Relaxed structures: amorphous SiO2/HfO2 with an oxide layer of 50% Eu and 50% Lu

Each slab has the added oxide between SiO2 below and HfO2 above. Learned potentials melted, quenched and relaxed it. DFT then relaxed only its middle, for up to 12 steps.

A slab (Eu4Hf24Lu4O108Si24), relaxed in r2SCAN:
164
Lattice="10.5 0 0 0 10.5 0 0 0 29" pbc="T T F"
O 5.676 0.878 5.008
O 5.989 3.707 5.14
O 4.788 8.552 5.224
O 7.83 5.786 5.415
O 5.156 6.067 5.77
Si 5.198 10.013 5.827
Si 5.959 2.256 5.89
Si 6.423 5.077 5.916
O -0.001 6.681 5.863
O 2.629 6.923 5.902
Si 4.192 7.309 6.13
O 2.158 2.069 6.284
O 1.403 4.589 6.279
Si 8.938 6.659 6.27
O 8.448 8.192 6.263
O 8.978 0.225 6.498
O 7.445 2.252 6.513
O 3.774 10.405 6.496
Si 1.363 6.176 6.602
O 10.113 2.678 6.806
O 6.44 9.789 6.848
O 4.737 2.256 6.99
Si 1.163 3.161 6.966
Si 3.377 1.341 7.08
Si 8.837 1.728 7.11
Si 8.029 9.513 7.056
O 6.666 4.734 7.51
O 4.245 7.67 7.727
O 8.926 6.031 7.781
O 1.363 6.406 8.23
O 6.693 7.176 8.351
O 1.645 3.34 8.521
Si 7.486 5.762 8.464
O 2.813 1.052 8.577
O 8.643 1.626 8.718
O 8.263 9.516 8.666
Si 5.213 7.354 8.968
Si 2.107 2.164 9.528
Si 8.198 0.342 9.651
O 4.797 5.992 9.772
Si 1.091 6.583 9.829
O 7.758 5.261 9.959
O 5.247 8.549 10.054
O 10.422 5.533 10.212
O 0.841 8.112 10.248
O 6.758 0.646 10.368
O 1.062 1.372 10.413
O 3.233 2.908 10.406
O 2.392 6.102 10.748
O 9.235 0.149 10.897
Si 9.063 5.061 10.945
Si 3.923 5.962 11.14
Lu 0.691 9.975 11.102
O 9.066 3.558 11.464
Si 5.574 8.438 11.643
Si 6.177 0.823 11.908
Si 3.771 2.935 11.893
O 5.101 2.052 12.018
O 7.113 8.06 11.993
O 4.179 4.575 12.053
O 4.599 7.152 12.106
O 8.878 6.118 12.17
O 5.326 9.927 12.243
Lu 9.283 1.8 12.409
O 7.372 1.166 12.908
O 0.962 0.382 13.007
O 2.668 2.505 12.983
Si 8.024 7.167 13.01
Si 1.482 1.714 13.799
O 0.126 2.629 13.884
O 7.015 6.419 14.023
O 9.039 8.001 13.965
Eu 4.993 5.181 14.197
O 3.182 6.431 14.571
O 4.388 3.407 15.255
O 1.944 1.456 15.358
O 6.846 4.227 15.387
Si 9.526 8.37 15.489
O 9.638 9.994 15.525
Si 3.717 7.392 15.706
O 3.618 8.998 15.661
O 0.53 7.836 15.832
Hf 7.619 5.892 15.933
O 8.313 1.847 16.02
Eu 10.086 3.264 16.017
O 9.486 5.403 16.047
O 5.286 6.8 16.009
Lu 6.303 2.427 16.322
Eu 1.542 9.876 16.419
O 1.59 4.122 16.497
O 8.33 7.867 16.568
O 4.537 1.302 16.749
Hf 3.173 2.842 16.659
Lu 1.035 6.097 17.107
Hf 8.89 0.374 17.227
O 3.103 7.043 17.224
Eu 4.95 9.782 17.532
O 10.452 1.639 17.624
O 6.934 0.311 17.791
O 4.054 4.385 17.818
O 6.898 5.612 17.9
O 10.312 9.504 17.917
Hf 4.881 6.307 18.065
O 2.81 9.988 18.289
O 6.703 2.881 18.38
O 9.971 4.028 18.629
O 10.047 6.796 18.587
O 6.001 7.928 18.587
O 2.945 2.273 18.817
Hf 8.055 7.286 18.803
O 1.843 5.524 19.196
O 8.792 0.662 19.454
Hf 10.2 2.214 19.544
Hf 6.766 1.315 19.633
O 5.029 0.291 19.702
Hf 3.235 4.112 19.713
Hf 6.731 4.408 19.791
Hf 3.012 0.559 19.871
O 4.953 5.539 19.895
Hf 10.386 9.422 19.875
Hf 10.453 5.341 19.956
O 0.981 0.67 20.095
O 8.25 5.758 20.101
O 8.562 8.487 20.267
O 8.238 2.939 20.384
O 5.132 3.021 20.384
O 1.266 3.36 20.416
O 1.347 8.32 20.412
O 3.171 4.445 21.951
O 6.668 4.448 21.951
O 10.162 4.449 21.951
O 3.17 9.695 21.952
O 6.67 9.699 21.952
O 10.162 9.7 21.953
O 3.175 1.919 22.143
O 6.675 1.922 22.148
O 10.174 1.923 22.149
O 3.175 7.17 22.144
O 6.675 7.172 22.149
O 10.173 7.174 22.149
Hf 1.424 3.036 22.435
Hf 4.924 3.037 22.435
Hf 8.423 3.039 22.438
Hf 1.425 8.286 22.436
Hf 4.926 8.286 22.437
Hf 8.423 8.289 22.44
Hf 3.175 0.45 23.535
Hf 6.674 0.451 23.538
Hf 10.173 0.453 23.538
Hf 3.175 5.699 23.534
Hf 6.675 5.699 23.537
Hf 10.173 5.702 23.537
O 1.421 4.407 23.903
O 4.924 4.405 23.907
O 8.419 4.409 23.91
O 1.421 9.657 23.905
O 4.925 9.656 23.908
O 8.419 9.66 23.912
O 1.427 1.598 23.962
O 4.922 1.598 23.962
O 8.425 1.601 23.964
O 1.427 6.847 23.961
O 4.924 6.848 23.962
O 8.426 6.851 23.964

A slab (Eu4Hf24Lu4O108Si24), relaxed in r2SCAN:
164
Lattice="10.5 0 0 0 10.5 0 0 0 29" pbc="T T F"
O 1.223 1.496 5.205
O 0.797 4.043 5.197
O 8.543 4.627 5.173
O 10.306 6.548 5.195
O 5.775 4.204 5.434
O 3.434 2.932 5.489
O 0.224 9.252 5.533
Si 10.056 5 5.678
Si 1.808 2.898 5.814
Si 1.114 0.074 5.986
Si 7.151 4.893 5.997
O 6.842 6.506 6.029
O 2.092 7.518 6.026
O 2.669 10.062 6.039
Si 0.482 7.724 6.078
O 4.549 8.046 6.335
Si 4.738 3.371 6.391
Si 3.081 8.616 6.673
Si 5.918 7.465 6.967
O 5.706 2.26 7.162
O 10.038 4.964 7.309
O 0.391 0.531 7.354
O 7.397 4.171 7.444
O 6.677 8.809 7.448
O 8.363 1.619 7.539
O 1.788 3.089 7.451
O 4.088 4.281 7.588
O 0.072 7.45 7.653
Si 7.131 2.637 7.929
Si 9.507 0.617 8.161
O 2.691 8.867 8.239
Si 2.647 4.184 8.323
O 1.87 5.605 8.313
Si 0.286 5.98 8.334
O 5.611 6.534 8.259
O 8.942 9.605 8.266
Si 7.537 9.067 8.794
O 7.129 2.745 9.546
O 9.804 1.03 9.702
O 7.474 7.699 9.675
O 6.918 10.289 9.665
Si 6.215 6.618 9.776
Si 2.365 8.797 9.817
O 2.932 3.811 9.883
O 10.318 6.061 9.875
O 0.992 9.598 10.243
O 6.781 5.225 10.267
O 2.078 7.313 10.395
O 3.7 9.391 10.521
Si 7.138 3.736 10.847
O 5.096 7.155 10.822
Si 10.219 10.413 10.785
Si 0.871 6.462 11.081
Si 7.176 10.267 11.262
O 8.864 9.574 11.383
Si 2.633 4.006 11.469
Si 4.616 8.524 11.598
O 1.447 5.076 11.674
O 5.905 3.274 11.788
O 8.448 3.895 11.78
O 6.046 9.283 11.867
O 2.067 2.565 11.956
O 0.154 0.749 12.102
O 7.42 1.07 12.08
O 0.217 7.265 12.295
O 3.804 4.454 12.49
O 3.716 8.412 12.906
Si 1.18 1.718 12.95
Si 5.177 3.791 13.121
Lu 9.016 7.958 13.265
Eu 8.838 0.672 13.697
Lu 8.72 4.166 13.777
O 2.003 0.698 13.902
O 0.106 2.476 13.942
O 6.122 4.816 13.968
O 4.715 2.564 14.107
Eu 1.958 8.975 14.123
O 7.511 9.384 14.116
O 10.269 9.288 14.18
O 8.429 6.26 14.364
O 7.776 2.446 14.495
Si 6.649 9.278 15.468
Lu 6.762 6.041 15.586
O 5.811 7.9 15.561
O 5.765 0.161 15.902
Eu 0.913 1.283 15.939
Hf 4.602 1.973 15.927
O 2.703 2.551 16.123
O 9.206 0.809 16.196
O 8.967 4.041 16.257
O 2.038 9.672 16.271
Hf 7.902 2.35 16.425
O 6.029 3.336 16.417
O 7.677 9.145 16.757
O 7.213 5.824 17.829
O 0.337 2.948 17.864
Eu 2.365 4.016 17.863
O 4.336 2.678 18
O 4.201 5.405 18.034
O 0.592 5.617 17.99
Hf 9.136 9.91 18.049
O 0.556 0.452 18.088
O 7.492 0.856 18.102
O 3.953 0.029 18.177
Hf 9.474 4.387 18.235
O 7.677 3.35 18.343
Hf 2.091 9.606 18.259
Lu 5.992 9.691 18.276
Hf 5.777 4.115 18.408
O 0.139 8.508 18.555
O 2.54 7.823 19.053
O 5.504 7.861 19.192
O 7.96 8.688 19.177
Hf 0.686 6.828 19.53
Hf 7.346 6.886 19.542
Hf 4.059 1.485 19.643
Hf 4.034 6.6 19.626
Hf 0.537 1.772 19.661
O 2.332 2.691 19.659
Hf 7.645 1.904 19.799
O 9.257 5.875 19.876
O 9.28 0.413 19.996
O 5.784 2.807 19.964
O 9.439 3.04 19.96
O 2.224 0.192 20.108
O 5.797 0.27 20.125
O 2.263 5.543 20.123
O 5.813 5.469 20.121
O 4.03 1.449 21.745
O 7.535 1.45 21.745
O 0.524 1.453 21.75
O 0.533 6.705 21.759
O 4.04 6.704 21.75
O 7.534 6.703 21.754
O 0.531 4.179 21.948
O 4.034 4.176 21.936
O 7.533 4.175 21.945
O 4.03 9.424 21.944
O 7.534 9.422 21.946
O 0.529 9.425 21.951
Hf 2.28 0.042 22.233
Hf 5.782 0.038 22.227
Hf 9.28 0.042 22.234
Hf 2.284 5.295 22.234
Hf 5.784 5.293 22.233
Hf 9.281 5.295 22.24
Hf 0.53 2.706 23.334
Hf 4.032 2.707 23.326
Hf 7.531 2.702 23.331
Hf 0.531 7.958 23.344
Hf 4.033 7.955 23.337
Hf 7.532 7.955 23.34
O 2.28 1.414 23.701
O 5.783 1.411 23.696
O 9.277 1.411 23.707
O 2.29 6.663 23.709
O 5.783 6.66 23.71
O 9.281 6.662 23.716
O 2.285 3.855 23.756
O 5.779 3.852 23.757
O 9.279 3.854 23.764
O 2.281 9.106 23.764
O 5.781 9.104 23.76
O 9.279 9.106 23.768

A slab (Eu4Hf24Lu4O108Si24), relaxed in r2SCAN:
164
Lattice="10.5 0 0 0 10.5 0 0 0 29" pbc="T T F"
O 5.078 5.465 5.224
O 4.267 8.167 5.171
O 4.216 2.88 5.299
O 3.462 0.288 5.414
O 9.48 2.924 5.611
O 1.594 2.156 5.693
O 6.843 3.628 5.663
Si 5.203 6.975 5.85
O 1.657 8.867 5.81
Si 5.261 3.991 5.924
Si 3.259 9.254 5.921
O 10.28 0.239 6.046
Si 3.172 1.799 5.97
O 6.788 7.422 5.952
O 8.656 5.58 6.134
Si 0.085 1.847 6.242
Si 8.335 3.964 6.238
O 9.494 8.159 6.182
Si 0.212 9.227 6.533
Si 8.275 7.118 6.614
O 4.516 6.729 7.29
O 4.916 3.97 7.537
O 3.715 9.208 7.492
O 3.427 1.845 7.581
O 0.013 2.103 7.844
O 8.313 3.641 7.819
O 8.092 7.309 8.234
O 0.502 9.185 8.152
Si 3.869 7.798 8.289
Si 4.4 2.756 8.51
Si 9.313 2.744 8.712
O 2.362 7.375 8.717
O 5.733 1.923 8.905
Si 1.053 8.147 9.255
O 8.323 1.673 9.454
O 10.424 7.015 9.524
O 4.727 7.937 9.616
Si 8.817 7.155 9.687
O 3.84 3.563 9.817
Si 6.808 1.291 9.924
O 10.091 3.592 9.874
O 6.647 10.166 9.93
O 8.202 5.957 10.544
O 8.559 8.509 10.515
O 1.44 9.053 10.523
O 6.235 4.346 10.673
Si 4.654 4.333 11.02
Si 7.234 9.19 11.093
Si 4.672 7.561 11.176
O 4.326 5.96 11.376
O 6.502 1.716 11.469
Si 10.094 3.734 11.481
Si 7.411 5.009 11.601
O 6.148 8.08 11.622
Si 2.22 9.357 11.899
O 8.551 3.905 12.001
O 3.508 8.332 11.992
O 2.716 0.344 12.146
O 0.473 5.005 12.062
O 0.17 2.442 12.308
O 4.281 3.637 12.399
O 7.645 10.066 12.384
Si 6.84 0.916 12.858
O 6.748 5.67 12.914
O 1.203 8.946 13.103
Eu 2.978 2.077 13.421
O 5.491 0.434 13.612
O 9.25 7.79 13.601
Si 0.897 4.993 13.65
O 7.886 1.766 13.755
O 2.366 4.402 13.906
Lu 4.445 5.304 13.968
Si 0.215 8.09 14.032
Hf 9.806 2.258 14.14
O 0.982 6.571 14.227
O 5.191 7.682 14.428
O 10.295 4.132 14.49
Eu 7.394 7.163 14.503
O 0.917 1.248 14.666
O 5.429 3.787 14.833
Hf 4.68 9.548 14.901
O 3.466 0.935 15.371
O 0.421 8.767 15.555
O 8.104 9.719 15.637
O 7.768 5.377 15.709
O 2.947 8.892 15.836
Hf 6.948 3.65 15.993
O 3.659 5.726 16.017
Hf 1.716 0.049 16.051
O 8.917 1.906 16.082
Lu 2 7.019 16.148
O 6.426 1.576 16.245
Si 7.754 0.647 16.259
O 5.415 9.734 16.633
Lu 4.442 1.847 17.276
O 0.367 0.485 17.522
O 5.505 3.826 17.45
O 0.399 6.814 17.586
Eu 9.528 8.884 17.592
O 2.916 0.247 17.852
O 8.138 0.362 17.887
O 2.999 3.511 17.918
O 8.206 3.712 17.898
Hf 4.046 5.238 17.932
O 8.238 7.091 17.914
O 0.214 3.729 17.984
O 2.996 7.149 18.057
Hf 9.543 2.075 18.239
Lu 4.114 8.956 18.15
Hf 9.504 5.407 18.318
O 5.633 1.479 19.011
O 5.633 5.958 18.996
O 0.595 8.942 19.252
O 5.858 8.945 19.296
Hf 1.678 0.261 19.511
Hf 1.694 3.607 19.493
Eu 6.639 3.652 19.451
Hf 1.564 7.182 19.522
Hf 7.054 7.276 19.517
Hf 6.972 0.149 19.572
O 0.421 1.879 19.693
O 0.407 5.51 19.775
O 8.239 1.899 19.931
O 2.985 5.333 19.857
O 2.898 1.943 20.033
O 8.22 5.506 19.957
O 2.988 9.028 20.003
O 8.301 8.984 19.954
O 1.83 0.222 21.61
O 7.08 0.219 21.611
O 1.83 3.72 21.612
O 7.078 3.721 21.612
O 1.83 7.221 21.61
O 7.08 7.217 21.61
O 4.358 0.221 21.811
O 9.61 0.218 21.81
O 4.358 3.724 21.811
O 9.608 3.715 21.811
O 4.359 7.221 21.809
O 9.609 7.218 21.808
Hf 3.248 1.972 22.095
Hf 8.497 1.966 22.096
Hf 3.247 5.473 22.096
Hf 8.498 5.467 22.095
Hf 3.247 8.97 22.095
Hf 8.498 8.969 22.095
Hf 0.586 0.216 23.198
Hf 5.833 0.219 23.198
Hf 0.584 3.715 23.198
Hf 5.832 3.721 23.199
Hf 0.583 7.217 23.197
Hf 5.835 7.219 23.197
O 1.881 1.968 23.568
O 4.687 1.973 23.623
O 7.128 1.968 23.567
O 9.94 1.966 23.623
O 1.881 5.471 23.569
O 4.69 5.473 23.622
O 7.132 5.472 23.57
O 9.941 5.467 23.62
O 1.881 8.968 23.568
O 4.689 8.969 23.622
O 7.13 8.972 23.567
O 9.94 8.967 23.622

A slab (Eu4Hf24Lu4O108Si24), relaxed in r2SCAN:
164
Lattice="10.5 0 0 0 10.5 0 0 0 29" pbc="T T F"
O 6.141 0.869 5.129
O 5.346 5.989 5.308
O 4.824 8.987 5.25
O 8.602 1.873 5.416
O 6.362 3.542 5.356
O 3.577 0.885 5.75
Si 7.016 2.098 5.756
Si 4.957 0.007 5.857
O 0.947 1.643 5.89
O 10.083 3.88 5.879
O 9.335 6.486 5.94
Si 5.143 7.518 5.917
O 1.465 5.712 5.984
Si 9.977 2.309 6.225
Si 5.979 4.816 6.286
Si 10.425 5.354 6.436
O 6.708 7.78 6.398
O 1.809 9.721 6.542
Si 2.174 0.802 6.57
Si 7.979 6.825 6.816
O 3.753 7.246 6.781
O 7.331 5.355 7.005
Si 2.366 6.455 7.135
O 6.782 2.084 7.369
O 5.356 10.391 7.455
O 5.014 4.557 7.566
O 1.222 7.476 7.68
O 9.706 1.882 7.772
Si 1.21 9.049 7.89
O 10.347 5.186 8.051
O 8.545 7.534 8.136
Si 6.513 0.741 8.226
O 2.41 1.189 8.166
O 10.334 9.829 8.165
O 7.905 10.429 8.245
O 2.702 5.34 8.262
Si 9.359 0.531 8.606
Si 4.13 4.897 8.883
O 2.078 9.416 9.248
O 4.759 6.411 9.362
Si 2.29 0.491 9.625
Si 10.264 4.855 9.631
O 6.09 0.981 9.742
Si 8.465 7.14 9.694
O 10.053 3.337 9.988
O 8.786 5.571 9.989
O 4.072 3.878 10.1
O 9.234 0.695 10.215
O 7.01 7.454 10.258
O 3.633 0.757 10.442
Si 5.41 7.428 10.424
O 9.676 7.976 10.389
O 5.058 9.05 10.457
Si 5.095 0.146 10.718
O 1.201 1.099 10.671
O 0.795 5.478 10.803
Si 10.319 0.691 11.423
Eu 8.504 3.373 11.521
O 6.484 3.911 11.755
Lu 4.732 3.141 11.942
O 4.988 6.894 11.879
Si 9.936 8.303 11.944
O 5.419 0.82 12.145
O 0.162 9.739 12.097
Si 0.385 5.57 12.401
O 9.589 1.559 12.586
O 8.481 8.291 12.601
O 9.479 4.894 12.71
O 0.4 7.218 12.725
O 1.411 5.027 13.588
Hf 5.329 6.315 13.646
O 4.811 4.411 13.91
Si 8.068 8.435 14.179
Eu 5.59 0.271 14.294
O 6.792 7.435 14.331
O 7.737 10.037 14.318
Lu 8.866 1.372 14.632
O 3.768 1.618 14.639
O 4.078 7.411 14.617
O 0.414 2.719 14.72
O 6.653 2.037 14.96
Si 1.04 4.168 14.972
O 9.235 7.998 15.134
Lu 1.797 1.004 15.38
Eu 0.793 7.635 15.377
Lu 4.819 3.119 15.628
O 2.355 9.403 15.555
O 10.234 0.377 15.769
O 2.478 3.973 15.804
O 0.244 5.243 15.962
Hf 3.929 8.398 16.281
O 5.453 9.807 16.344
O 2.539 6.964 16.884
O 2.041 1.052 17.412
O 4.587 4.604 17.411
Hf 2.554 5.09 17.484
O 10.496 7.45 17.469
O 4.818 1.942 17.621
O 7.756 4.291 17.556
O 5.008 7.246 17.694
O 7.855 1.334 17.841
O 0.179 3.001 17.77
Hf 9.542 5.548 17.755
O 7.888 6.808 17.902
Hf 6.088 0.42 17.974
Eu 10.14 0.626 17.981
Hf 6.259 5.573 18.182
O 3.884 9.742 18.393
Si 2.612 0.244 18.669
O 0.906 5.481 18.688
O 1.408 9.733 19.044
O 9.389 9.359 19.084
O 2.717 3.891 19.194
Hf 0.8 7.799 19.241
O 6.332 9.315 19.202
Hf 4.489 2.933 19.341
Hf 7.907 2.907 19.265
Hf 4.587 8.101 19.445
Hf 8.004 8.137 19.438
Hf 0.6 3.555 19.541
O 9.271 4.421 19.55
O 6.14 4.099 19.562
O 2.959 1.326 19.838
O 6.113 1.55 19.834
O 2.757 7.188 19.777
O 9.672 1.857 19.913
O 6.136 6.776 19.905
O 9.624 6.895 19.936
O 0.92 2.793 21.519
O 4.414 2.796 21.517
O 7.922 2.793 21.516
O 0.919 8.042 21.514
O 4.414 8.045 21.514
O 7.922 8.043 21.511
O 0.923 0.266 21.709
O 4.422 0.27 21.708
O 7.923 0.268 21.71
O 0.925 5.515 21.71
O 4.422 5.519 21.709
O 7.924 5.517 21.704
Hf 2.672 1.387 22.002
Hf 6.173 1.385 22
Hf 9.674 1.384 22.002
Hf 2.672 6.636 22
Hf 6.174 6.635 21.995
Hf 9.675 6.634 21.997
Hf 0.923 4.049 23.103
Hf 4.422 4.052 23.1
Hf 7.924 4.051 23.097
Hf 0.922 9.298 23.099
Hf 4.421 9.301 23.098
Hf 7.923 9.297 23.097
O 2.671 2.76 23.474
O 6.171 2.76 23.468
O 9.673 2.757 23.472
O 2.675 5.202 23.53
O 6.175 5.2 23.524
O 9.672 5.2 23.526
O 2.67 8.009 23.47
O 6.172 8.009 23.463
O 9.672 8.006 23.466
O 6.172 10.449 23.527
O 9.673 10.447 23.528
O 2.673 10.451 23.528

A slab (Eu4Hf24Lu4O108Si24), relaxed in r2SCAN:
164
Lattice="10.5 0 0 0 10.5 0 0 0 29" pbc="T T F"
O 1.266 4.502 5.149
O 9.204 5.132 5.326
O 0.423 7.21 5.258
O 2.024 1.841 5.475
O 6.231 4.824 5.514
O 1.295 9.807 5.543
O 7.524 7.031 5.583
Si 0.225 5.643 5.714
O 9.134 9.117 5.697
O 6.347 9.361 5.664
O 3.734 3.728 5.858
Si 7.704 5.474 5.921
Si 2.143 3.384 5.978
Si 0.193 8.676 5.983
Si 7.675 8.526 6.144
O 3.873 10.435 6.066
Si 2.305 0.413 6.208
Si 4.957 4.532 6.543
Si 5.14 9.681 6.739
O 4.251 5.845 7.181
O 0.579 5.734 7.308
O 1.551 3.405 7.52
O 7.866 5.01 7.469
O 4.654 8.32 7.479
O 0.396 8.59 7.574
O 2.048 0.667 7.792
O 5.615 3.677 7.76
O 7.579 8.41 7.77
O 5.914 10.472 7.941
O 7.849 2.363 8.209
Si 7.139 3.821 8.289
Si 4.088 7.032 8.269
Si 1.022 4.642 8.432
O 2.556 7.418 8.619
Si 7.001 9.549 8.764
Si 1.189 8.236 8.922
O 10.296 1.368 9.006
Si 1.267 0.695 9.201
Si 8.707 1.492 9.307
O 2.407 4.852 9.321
O 8.211 10.468 9.262
O 10.354 4.682 9.556
O 4.625 6.251 9.618
O 1.337 9.646 9.721
O 6.964 4.318 9.824
O 0.322 7.278 9.837
O 6.229 8.993 10.083
O 2.026 1.557 10.332
Si 3.715 4.97 10.258
O 8.454 6.36 10.335
O 4.442 3.516 10.523
Si 10.04 6.043 10.504
O 5.395 0.928 10.723
O 8.394 2.111 10.757
Si 7.374 5.367 10.986
Si 5.772 9.956 11.337
Si 4.91 2.28 11.485
O 3.398 5.57 11.713
Si 1.985 2.026 11.885
O 6.316 6.127 11.908
O 10.43 5.939 12.028
O 4.466 9.3 12.014
Si 7.887 2.803 12.123
O 8.096 4.42 12.148
O 1.447 3.458 12.175
O 7.07 10.056 12.336
O 3.579 1.857 12.394
O 6.251 2.645 12.379
Lu 4.561 7.243 12.442
O 0.987 0.97 12.731
Eu 1.71 5.396 13.11
O 8.892 2.265 13.251
O 2.76 7.473 13.588
O 8.536 8.021 13.573
Si 7.974 9.53 13.592
Si 10.136 1.322 13.74
Eu 2.515 9.733 13.774
O 9.402 10.365 13.832
Lu 7.385 6.269 14.025
O 5.709 7.439 14.138
O 0.278 1.966 15.033
O 2.846 4.816 15.039
O 7.197 9.726 14.998
O 4.152 9.709 15.138
O 1.183 8.9 15.255
O 6.665 4.811 15.403
Lu 4.851 3.708 15.752
Lu 2.372 7.195 15.762
Hf 5.61 8.671 15.78
Eu 9.552 8.595 15.917
O 7.752 7.075 16.081
Eu 1.448 3.423 16.229
O 0.461 6.336 16.213
O 5.825 1.857 16.291
O 3.304 2.369 16.48
O 4.368 7.154 16.524
O 8.829 10.389 17.178
Hf 7.286 5.527 17.278
Hf 7.503 1.492 17.37
O 8.073 3.373 17.384
O 5.69 9.784 17.57
Hf 4.299 1.035 17.701
O 5.357 4.588 17.692
O 2.744 10.337 17.701
O 2.422 5.062 17.868
O 9.172 5.424 18.058
O 2.16 7.56 18.108
Hf 0.393 6.438 18.189
Hf 4.092 6.35 18.337
O 9.958 8.214 18.254
O 0.682 3.01 18.364
O 6.22 7.006 18.47
O 6.14 1.718 18.816
O 8.889 1.623 19.063
O 3.754 2.477 19.109
Hf 9.377 10.048 19.093
Hf 9.279 3.6 19.156
Hf 2.496 9.244 19.272
Hf 2.237 3.76 19.386
Hf 5.819 8.838 19.38
Hf 5.622 3.509 19.459
O 4.064 7.812 19.645
O 7.425 4.464 19.75
O 7.544 9.826 19.844
O 4.231 10.269 19.823
O 4.066 4.918 19.912
O 0.55 5.064 19.864
O 0.73 10.194 19.855
O 2.325 3.695 21.496
O 5.828 3.686 21.499
O 9.325 3.69 21.496
O 2.32 8.941 21.496
O 5.826 8.937 21.501
O 9.316 8.94 21.499
O 2.325 0.965 21.697
O 5.825 0.962 21.704
O 9.323 0.965 21.7
O 2.323 6.217 21.682
O 5.822 6.211 21.689
O 9.32 6.215 21.686
Hf 0.571 5.1 21.974
Hf 4.071 5.098 21.98
Hf 7.572 5.096 21.98
Hf 7.574 10.348 21.993
Hf 0.572 10.351 21.985
Hf 4.073 10.351 21.992
Hf 2.325 2.437 23.082
Hf 5.827 2.433 23.086
Hf 9.327 2.436 23.084
Hf 2.321 7.681 23.075
Hf 5.823 7.678 23.08
Hf 9.321 7.679 23.078
O 0.574 3.725 23.447
O 0.576 1.285 23.513
O 4.074 1.284 23.518
O 7.576 1.282 23.52
O 4.072 3.724 23.451
O 7.577 3.723 23.454
O 0.573 6.529 23.502
O 4.069 6.529 23.506
O 7.572 6.527 23.506
O 0.568 8.97 23.45
O 4.068 8.969 23.454
O 7.571 8.967 23.459

A slab (Eu4Hf24Lu4O108Si24), relaxed in r2SCAN:
164
Lattice="10.5 0 0 0 10.5 0 0 0 29" pbc="T T F"
O 4.432 2.27 5.139
O 1.666 3.479 5.256
O 6.175 0.134 5.424
O 9.395 3.806 5.483
O 7.003 2.709 5.557
O 8.606 9.774 5.808
Si 5.783 1.675 5.866
Si 3.135 2.977 5.872
O 7.207 5.324 6.099
O 6.801 7.912 6.081
O 0.163 8.031 6.131
Si 0.353 3.848 6.207
Si 7.929 3.869 6.21
Si 7.053 9.508 6.251
O 0.58 0.2 6.364
O 3.737 4.37 6.437
Si 10.016 9.482 6.548
O 2.503 6.864 6.584
O 0.433 5.36 6.824
O 2.725 1.775 6.878
Si 6.63 6.561 6.986
Si 0.928 6.899 7.037
Si 3.577 5.791 7.183
O 5.041 6.431 7.275
Si 1.262 1.297 7.367
O 0.365 2.667 7.354
O 5.627 1.62 7.501
O 8.175 3.65 7.796
O 6.676 9.743 7.824
O 9.646 9.429 8.116
O 7.392 6.573 8.431
Si 6.426 0.661 8.558
O 2.892 5.455 8.614
O 0.65 7.372 8.592
O 1.536 0.612 8.796
O 7.923 1.244 8.821
Si 8.091 2.818 9.152
Si 10.292 8.555 9.406
Si 7.81 7.084 9.912
O 5.633 0.564 9.975
O 9.371 7.343 10.046
O 9.417 2.954 10.069
O 6.849 3.348 10.084
O 5.072 5.318 10.084
Si 3.459 5.452 10.123
O 3.855 9.183 10.119
O 1.216 8.953 10.263
O 2.94 6.829 10.714
O 7.212 8.397 10.707
O 9.557 9.717 10.694
Eu 1.065 0.752 10.825
Si 6.355 4.707 10.802
O 7.534 5.785 10.819
Si 2.623 8.361 10.757
Si 4.409 0.024 10.884
O 3.194 0.995 11.231
O 3.042 4.395 11.253
O 0.889 3.303 11.549
Si 9.808 3.071 11.624
Si 8.411 9.077 11.677
O 9.764 1.642 12.364
O 8.968 4.194 12.444
Si 1.901 4.286 12.406
O 6.221 4.492 12.44
O 2.502 8.677 12.361
O 4.855 9.937 12.422
O 7.71 10.223 12.631
O 1.049 5.595 12.831
O 8.882 7.962 12.8
Si 7.585 4.304 13.307
Si 3.646 9.228 13.336
O 2.449 3.541 13.721
Lu 10.008 6.511 13.824
O 7.293 2.894 14.043
O 4.625 8.105 14.076
Lu 6.526 9.283 14.143
Eu 8.674 1.176 14.178
O 8.005 5.358 14.476
O 2.897 10.085 14.454
O 5.768 0.549 15.038
Lu 5.379 2.949 15.137
O 8.384 9.711 15.223
O 2.534 6.631 15.267
O 4.549 4.892 15.399
O 10.415 5.219 15.588
O 10.485 8.128 15.585
Eu 2.111 4.386 15.669
Hf 4.569 6.839 15.729
O 9.656 2.556 15.848
O 6.417 7.797 15.917
Lu 3.993 0.073 16.104
O 3.674 2.289 16.221
Hf 8.786 4.367 16.252
Si 9.473 9.227 16.29
Hf 1.754 7.807 16.592
O 6.837 3.307 16.665
O 3.618 8.47 16.758
O 10.345 10.484 16.826
Hf 10.278 1.865 17.639
O 8.237 5.844 17.629
O 8.725 8.584 17.603
O 2.375 0.376 17.733
O 1.488 3.025 17.715
O 1.829 6.083 17.666
O 5.264 6.307 17.772
Hf 6.983 7.43 17.767
O 5.09 0.898 18.01
O 8.307 1.306 18.027
Hf 3.22 2.21 18.163
O 9.415 3.694 18.244
Hf 6.609 2.314 18.381
O 1.119 8.41 18.649
O 4.628 3.509 18.733
O 6.494 8.938 19.01
Eu 8.521 10.107 19.358
Hf 8.635 5.049 19.477
Hf 5.25 5.223 19.483
Hf 1.672 6.669 19.468
Hf 1.851 10.13 19.483
O 6.979 3.866 19.603
Hf 5.042 10.121 19.614
O 0.073 0.786 19.678
O 3.454 8.97 19.801
O 6.992 6.374 19.916
O 3.34 1.118 20.016
O 10.313 6.195 20.013
O 6.738 0.95 20.059
O 3.504 6.126 20.052
O 1.661 5.044 21.649
O 5.16 5.047 21.647
O 8.67 5.046 21.649
O 1.662 10.294 21.648
O 5.163 10.298 21.648
O 8.67 10.294 21.649
O 1.661 2.322 21.845
O 5.158 2.325 21.841
O 8.659 2.323 21.846
O 1.658 7.572 21.848
O 5.158 7.574 21.845
O 8.655 7.572 21.847
Hf 3.409 1.211 22.132
Hf 6.908 1.213 22.133
Hf 10.41 1.209 22.132
Hf 3.407 6.462 22.134
Hf 6.906 6.461 22.135
Hf 10.407 6.459 22.135
Hf 1.661 3.796 23.233
Hf 5.159 3.797 23.232
Hf 8.662 3.796 23.233
Hf 1.659 9.047 23.234
Hf 5.159 9.047 23.233
Hf 8.659 9.046 23.234
O 3.409 5.092 23.606
O 6.91 5.09 23.604
O 10.411 5.091 23.608
O 3.408 10.342 23.605
O 6.911 10.341 23.603
O 10.411 10.34 23.606
O 10.411 2.65 23.656
O 3.411 2.65 23.658
O 6.907 2.651 23.657
O 3.409 7.902 23.659
O 6.905 7.9 23.661
O 10.406 7.899 23.658
